Relaxed crystal structures

Tl2GeS3 (P-1), relaxed in HSEsol:
{"group": "P-1", "cell": {"a": 6.672, "b": 6.751, "c": 8.363, "alpha": 90.01, "beta": 68.61, "gamma": 66.79}, "sites": [["Tl", "2i", 0.1195, 0.0534, 0.1744], ["Tl", "2i", 0.2645, 0.3163, 0.6114], ["Ge", "2i", 0.43, 0.4516, 0.1848], ["S", "2i", 0.2357, 0.5346, 0.0052], ["S", "2i", 0.2471, 0.7059, 0.411], ["S", "2i", 0.4926, 0.8794, 0.764]]}

Cu2SnS3 (Cc), relaxed in HSEsol:
{"group": "Cc", "cell": {"a": 6.598, "b": 11.434, "c": 6.614, "beta": 109.52}, "sites": [["Sn", "4a", 0, 0.0924, 0], ["Cu", "4a", -0.0242, 0.4176, -0.0179], ["Cu", "4a", -0.0124, 0.7489, -0.018], ["S", "4a", 0.38, 0.0849, 0.1158], ["S", "4a", 0.3516, 0.4128, 0.1042], ["S", "4a", 0.3547, 0.758, 0.1164]]}

Na2SnS3 (C2/m), relaxed in HSEsol:
{"group": "C2/m", "cell": {"a": 6.595, "b": 11.434, "c": 6.958, "beta": 108.62}, "sites": [["Sn", "4g", 0, 0.1679, 0], ["Na", "2b", 0, 0.5, 0], ["Na", "2c", 0, 0, 0.5], ["Na", "4h", 0, 0.3419, 0.5], ["S", "4i", 0.2101, 0, 0.2187], ["S", "8j", 0.2569, 0.3179, 0.22]]}

Na2PtS3 (C2/m), relaxed in HSEsol:
{"group": "C2/m", "cell": {"a": 6.339, "b": 10.99, "c": 6.79, "beta": 108.51}, "sites": [["Pt", "4g", 0, 0.167, 0], ["Na", "2b", 0, 0.5, 0], ["Na", "2c", 0, 0, 0.5], ["Na", "4h", 0, 0.344, 0.5], ["S", "4i", 0.1978, 0, 0.2017], ["S", "8j", 0.2544, 0.3135, 0.2021]]}

Be2PtS3 (P42/mmc), relaxed in HSEsol:
{"group": "P4_2/mmc", "cell": {"a": 3.463, "c": 15.469}, "sites": [["Pt", "2c", 0, 0.5, 0], ["Be", "4i", 0.5, 0, 0.1731], ["S", "4g", 0, 0, 0.0982], ["S", "2f", 0.5, 0.5, 0.25]]}

Be2PdS3 (P42/mmc), relaxed in HSEsol:
{"group": "P4_2/mmc", "cell": {"a": 3.447, "c": 15.577}, "sites": [["Pd", "2c", 0, 0.5, 0], ["Be", "4i", 0.5, 0, 0.1731], ["S", "4g", 0, 0, 0.0986], ["S", "2f", 0.5, 0.5, 0.25]]}

K2PtS2 (Immm), relaxed in HSEsol:
{"group": "Immm", "cell": {"a": 9.343, "b": 7.032, "c": 3.579}, "sites": [["Pt", "2a", 0, 0, 0], ["S", "4h", 0, 0.216, 0.5], ["K", "4f", 0.1924, 0.5, 0]]}

PdPt2S3 (P42/mmc), relaxed in HSEsol:
{"group": "P4_2/mmc", "cell": {"a": 3.473, "c": 18.126}, "sites": [["Pd", "2c", 0, 0.5, 0], ["Pt", "4i", 0.5, 0, 0.1669], ["S", "4g", 0, 0, 0.0838], ["S", "2e", 0, 0, 0.25]]}

Be2PdS3 (P-4m2), relaxed in HSEsol:
{"group": "P-4m2", "cell": {"a": 3.439, "c": 15.653}, "sites": [["Pd", "2g", 0, 0.5, 0.0967], ["Be", "2g", 0, 0.5, 0.7299], ["Be", "2g", 0, 0.5, 0.4234], ["S", "1a", 0, 0, 0], ["S", "2e", 0, 0, 0.1957], ["S", "2f", 0.5, 0.5, 0.3468], ["S", "1d", 0, 0, 0.5]]}
